Relaxed structures: P-3m1 Hf2N2S(01-11) on R-3c Al2O3(01-12)

3 cells of Hf2N2S(01-11) on 3 of Al2O3(01-12), with [1-213] along [20-2-1]; the film is strained by +0.7% and −4.9% in the plane and +1.7% along its normal. The learned potential PET-MAD placed the film on the substrate, for up to three pairs of terminations. DFT then relaxed up to 6 Å on each side of the interface, with the rest of the substrate held and the rest of the film rigid, and the same atoms of each slab alone.

The interface (60 Al, 48 Hf, 48 N, 90 O and 24 S atoms), relaxed in r2SCAN+rVV10:
270
Lattice="4.7491 5.1145 0 -9.4981 5.1145 0 0 0 53.76" pbc="T T F"
O -1.608 1.017 7.389
O -5.515 3.575 7.39
O -0.766 3.575 7.39
O -6.357 6.132 7.389
O -1.608 6.132 7.389
O -5.515 8.689 7.39
Al -0.135 0.123 7.797
Al -2.239 2.68 7.797
Al -4.884 5.237 7.797
Al -0.135 5.237 7.797
Al -6.988 7.795 7.797
Al -2.239 7.795 7.797
O 0.93 1.597 8.303
O -3.304 4.154 8.303
O 1.445 4.154 8.303
O -3.819 6.712 8.303
O 0.93 6.712 8.303
O -3.304 9.268 8.303
Al -4.731 3.032 9.079
Al 0.019 3.032 9.079
Al -7.141 5.589 9.078
Al -2.392 5.589 9.078
Al 2.357 5.589 9.078
Al -4.731 8.146 9.079
O -1.639 2.291 9.528
O -5.484 4.849 9.529
O -0.735 4.849 9.529
O 4.014 4.849 9.529
O -6.388 7.406 9.528
O -1.639 7.406 9.528
O -4.013 3.118 10.805
O 0.736 3.118 10.805
O -7.86 5.676 10.805
O -3.111 5.676 10.805
O 1.638 5.676 10.805
O -4.013 8.232 10.805
Al -2.373 2.348 11.19
Al -4.75 4.905 11.191
Al -0.001 4.905 11.191
Al -7.122 7.462 11.19
Al -2.373 7.463 11.19
Al -4.75 10.02 11.191
O -0.92 1.233 11.898
O -6.203 3.791 11.898
O -1.454 3.791 11.898
O 3.295 3.791 11.898
O -5.669 6.348 11.898
O -0.92 6.348 11.898
Al -4.749 2.676 12.606
Al 0 2.676 12.606
Al -7.124 5.233 12.606
Al -2.375 5.233 12.606
Al 2.375 5.233 12.606
Al -4.749 7.79 12.606
O -3.102 1.909 12.962
O 1.647 1.909 12.962
O -4.022 4.466 12.962
O 0.727 4.466 12.962
O -3.102 7.023 12.962
O -4.022 9.58 12.962
O -0.727 2.763 14.307
O -6.396 5.32 14.307
O -1.647 5.32 14.307
O 3.102 5.32 14.307
O -5.476 7.878 14.307
O -0.727 7.878 14.307
Al -2.374 1.996 14.662
Al -4.749 4.553 14.662
Al 0 4.553 14.662
Al -7.124 7.11 14.662
Al -2.374 7.11 14.662
Al -4.749 9.668 14.662
O -3.295 3.438 15.37
O 1.454 3.438 15.37
O -8.578 5.995 15.37
O -3.829 5.995 15.37
O 0.92 5.995 15.37
O -3.295 8.553 15.37
Al 0 2.323 16.078
Al -7.124 4.881 16.078
Al -2.374 4.881 16.078
Al 2.374 4.881 16.078
Al -4.749 7.438 16.078
Al 0 7.438 16.078
O -1.647 1.556 16.433
O -5.476 4.113 16.433
O -0.727 4.113 16.433
O -6.396 6.671 16.433
O -1.647 6.671 16.433
O -5.476 9.228 16.433
O -4.022 2.411 17.779
O 0.727 2.411 17.779
O -7.851 4.968 17.779
O -3.102 4.968 17.779
O 1.647 4.968 17.779
O -4.022 7.525 17.779
Al -2.375 1.643 18.134
Al -4.749 4.201 18.134
Al 0 4.201 18.134
Al -7.124 6.758 18.134
Al -2.374 6.758 18.134
Al -4.749 9.315 18.134
O -0.923 0.526 18.822
O -1.464 3.093 18.843
O -5.664 5.644 18.831
O -0.924 5.643 18.85
O -6.201 8.193 18.833
O -1.448 8.201 18.839
Al -0.012 1.965 19.53
Al -7.128 4.523 19.539
Al 2.366 4.514 19.533
Al -2.352 4.548 19.586
Al -4.738 7.079 19.558
Al 0.002 7.09 19.559
O -3.997 3.786 19.924
O 0.706 3.76 19.897
O -7.862 6.311 19.892
O 1.631 6.307 19.912
O -4.014 8.857 19.934
O -3.088 6.319 19.959
O -0.774 2.018 21.195
O -6.366 4.642 21.205
O 3.067 4.553 21.198
O -0.704 7.184 21.237
O -1.622 4.647 21.337
O -5.446 7.118 21.253
Al 0.01 3.832 21.612
Al -4.669 3.929 21.623
Al 2.347 6.329 21.626
Al -7.137 6.416 21.578
Al -2.34 6.447 21.687
Al -4.795 8.915 21.652
O 1.391 2.689 22.241
O -3.224 2.761 22.341
O -8.603 5.233 22.326
O 0.889 5.273 22.383
O -3.729 5.343 22.496
O -3.257 7.856 22.474
Al -0.125 1.519 22.867
Al -7.003 4.215 22.92
Al 2.356 4.092 23.038
Al 0.075 6.905 22.972
Al -2.248 4.221 23.148
Al -4.861 6.755 23.129
O -5.389 3.506 23.269
O 3.078 5.813 23.317
O -6.565 5.966 23.348
O -5.526 8.458 23.335
O -0.741 3.203 23.391
O -1.42 6.106 23.534
N 1.533 3.37 24.802
N -4.844 6.53 25.028
N -2.175 4.441 25.118
S -3.629 2.059 25.334
Hf -6.915 6.75 25.505
S 0.039 0.601 25.625
Hf -0.571 3.184 25.561
S -6.573 3.893 25.739
Hf -1.241 6.229 25.709
Hf -4.04 4.77 25.805
Hf 2.162 4.857 25.971
Hf -4.159 8.124 26.074
N 0.13 4.815 26.6
N -6.115 8.329 26.675
N -3.011 6.457 26.757
N -1.021 2.673 27.663
N -7.276 6.163 27.657
N -4.193 4.34 27.815
Hf 0.244 1.149 28.449
Hf -2.957 2.801 28.535
Hf -6.158 4.548 28.516
Hf -0.131 4.347 28.643
S 2.426 5.31 28.599
S -0.73 6.984 28.637
Hf -6.436 7.772 28.689
S -3.896 8.726 28.653
Hf -3.252 6.041 28.75
N 1.08 2.793 29.424
N -2.06 4.455 29.449
N -5.249 6.207 29.453
N -0.014 0.675 30.58
N -3.18 2.38 30.58
N -6.346 4.085 30.58
Hf 2.769 5.932 31.346
Hf -0.397 7.637 31.346
Hf -3.563 9.342 31.346
S 0.237 4.993 31.428
S -2.929 6.697 31.428
S -6.095 8.402 31.428
Hf 0.873 2.348 31.51
Hf -2.293 4.053 31.51
Hf -5.459 5.758 31.51
N -1.093 2.491 32.277
N -4.259 4.196 32.277
N -7.425 5.901 32.277
N 2.552 5.511 33.412
N -0.614 7.215 33.412
N -3.78 8.92 33.412
Hf 0.586 5.653 34.178
Hf -2.58 7.358 34.178
Hf -5.747 9.063 34.178
Hf -1.31 2.069 34.343
S 1.22 3.009 34.261
Hf -4.476 3.774 34.343
S -1.946 4.714 34.261
Hf -7.642 5.479 34.343
S -5.112 6.419 34.261
N -0.11 0.508 35.11
N -3.276 2.213 35.11
N -6.442 3.917 35.11
N 0.369 5.232 36.245
N -2.797 6.937 36.245
N -5.963 8.642 36.245
Hf 1.568 3.67 37.011
Hf -1.598 5.375 37.011
Hf -4.764 7.08 37.011
S -0.964 2.73 37.093
S -4.13 4.435 37.093
S -7.296 6.14 37.093
Hf 4.421 5.2 37.175
Hf 1.256 6.905 37.175
Hf -1.911 8.61 37.175
N 2.456 5.343 37.942
N -0.71 7.048 37.942
N -3.876 8.753 37.942
N 1.351 3.248 39.077
N -1.815 4.953 39.077
N -4.981 6.658 39.077
Hf -0.615 3.391 39.843
Hf -3.781 5.096 39.843
Hf -6.947 6.801 39.843
S 0.019 0.747 39.926
S -3.147 2.451 39.926
S -6.313 4.156 39.926
Hf 2.238 4.921 40.008
Hf -0.928 6.626 40.008
Hf -4.094 8.331 40.008
N 0.273 5.065 40.774
N -2.893 6.77 40.774
N -6.059 8.474 40.774
N -0.826 2.98 41.905
N -3.992 4.685 41.905
N -7.158 6.389 41.905
Hf 0.369 1.401 42.617
Hf -2.798 3.106 42.617
Hf -5.964 4.811 42.617
S 2.575 5.552 42.708
S -0.591 7.257 42.708
S -3.758 8.962 42.708
Hf 0.05 4.626 42.876
Hf -3.116 6.331 42.876
Hf -6.282 8.036 42.876
N 1.245 3.047 43.643
N -1.921 4.752 43.643
N -5.087 6.457 43.643
N 0.112 0.894 44.608
N -3.054 2.599 44.608
N -6.22 4.304 44.608
Hf -1.847 1.048 45.347
Hf -5.013 2.753 45.347
Hf -8.179 4.458 45.347
Hf 0.962 2.486 45.693
Hf -2.204 4.191 45.693
Hf -5.37 5.896 45.693
S 0.395 5.29 45.808
S -2.771 6.995 45.808
S -5.937 8.699 45.808
N -1.029 2.575 46.382
N -4.195 4.28 46.382
N -7.361 5.985 46.382

The strained slab of P-3m1 Hf2N2S(01-11) alone (48 Hf, 48 N and 24 S atoms), relaxed in r2SCAN+rVV10:
120
Lattice="4.7491 5.1145 0 -9.4981 5.1145 0 0 0 34.56" pbc="T T F"
N 1.311 3.201 6.586
N -1.855 4.906 6.586
N -5.021 6.611 6.586
S -0.12 0.48 7.096
S -3.285 2.185 7.096
S -6.452 3.89 7.096
Hf -0.676 3.298 7.265
Hf -3.842 5.003 7.265
Hf -7.008 6.708 7.265
Hf 2.136 4.738 7.602
Hf -1.03 6.443 7.602
Hf -4.196 8.148 7.602
N 0.175 4.888 8.342
N -2.991 6.593 8.342
N -6.158 8.297 8.342
N -0.972 2.716 9.309
N -4.138 4.421 9.309
N -7.304 6.126 9.309
Hf 0.229 1.148 10.085
Hf -2.937 2.853 10.085
Hf -6.103 4.558 10.085
Hf -0.088 4.374 10.332
S 2.454 5.336 10.252
Hf -3.254 6.079 10.332
S -0.712 7.041 10.252
Hf -6.42 7.784 10.332
S -3.878 8.745 10.252
N 1.107 2.797 11.05
N -2.059 4.502 11.05
N -5.225 6.207 11.05
N 0.004 0.702 12.183
N -3.162 2.407 12.183
N -6.328 4.112 12.183
Hf 2.787 5.96 12.949
Hf -0.379 7.664 12.949
Hf -3.545 9.369 12.949
S 0.255 5.02 13.032
S -2.911 6.725 13.032
S -6.077 8.43 13.032
Hf 0.891 2.375 13.114
Hf -2.275 4.08 13.114
Hf -5.441 5.785 13.114
N -1.074 2.519 13.881
N -4.24 4.224 13.881
N -7.407 5.928 13.881
N 2.57 5.538 15.016
N -0.596 7.243 15.016
N -3.762 8.948 15.016
Hf 0.604 5.681 15.782
Hf -2.562 7.386 15.782
Hf -5.728 9.091 15.782
Hf -1.292 2.097 15.946
S 1.238 3.037 15.864
Hf -4.458 3.801 15.946
S -1.928 4.741 15.864
Hf -7.624 5.506 15.946
S -5.094 6.446 15.864
N -0.092 0.535 16.713
N -3.258 2.24 16.713
N -6.424 3.945 16.713
N 0.387 5.259 17.848
N -2.779 6.964 17.848
N -5.945 8.669 17.848
Hf 1.587 3.697 18.614
Hf -1.579 5.402 18.614
Hf -4.745 7.107 18.614
S -0.945 2.758 18.697
S -4.111 4.463 18.697
S -7.277 6.167 18.697
Hf 4.44 5.228 18.779
Hf 1.274 6.932 18.779
Hf -1.892 8.637 18.779
N 2.474 5.371 19.546
N -0.692 7.076 19.546
N -3.858 8.781 19.546
N 1.37 3.276 20.68
N -1.796 4.981 20.68
N -4.962 6.685 20.68
Hf -0.596 3.418 21.446
Hf -3.762 5.123 21.446
Hf -6.929 6.828 21.446
S 0.038 0.774 21.529
S -3.128 2.479 21.529
S -6.295 4.184 21.529
Hf 2.257 4.949 21.611
Hf -0.909 6.654 21.611
Hf -4.075 8.358 21.611
N 0.291 5.092 22.378
N -2.875 6.797 22.378
N -6.041 8.502 22.378
N -0.807 3.007 23.509
N -3.973 4.712 23.509
N -7.139 6.417 23.509
Hf 0.387 1.429 24.221
Hf -2.779 3.133 24.221
Hf -5.945 4.838 24.221
S 2.593 5.58 24.311
S -0.573 7.284 24.311
S -3.739 8.989 24.311
Hf 0.069 4.653 24.48
Hf -3.097 6.358 24.48
Hf -6.264 8.063 24.48
N 1.264 3.075 25.246
N -1.903 4.78 25.246
N -5.069 6.485 25.246
N 0.13 0.922 26.212
N -3.036 2.627 26.212
N -6.202 4.331 26.212
Hf -1.828 1.075 26.95
Hf -4.994 2.78 26.95
Hf -8.16 4.485 26.95
Hf 0.981 2.513 27.297
Hf -2.185 4.218 27.297
Hf -5.351 5.923 27.297
S 0.413 5.317 27.412
S -2.753 7.022 27.412
S -5.919 8.727 27.412
N -1.01 2.603 27.985
N -4.176 4.308 27.985
N -7.343 6.012 27.985
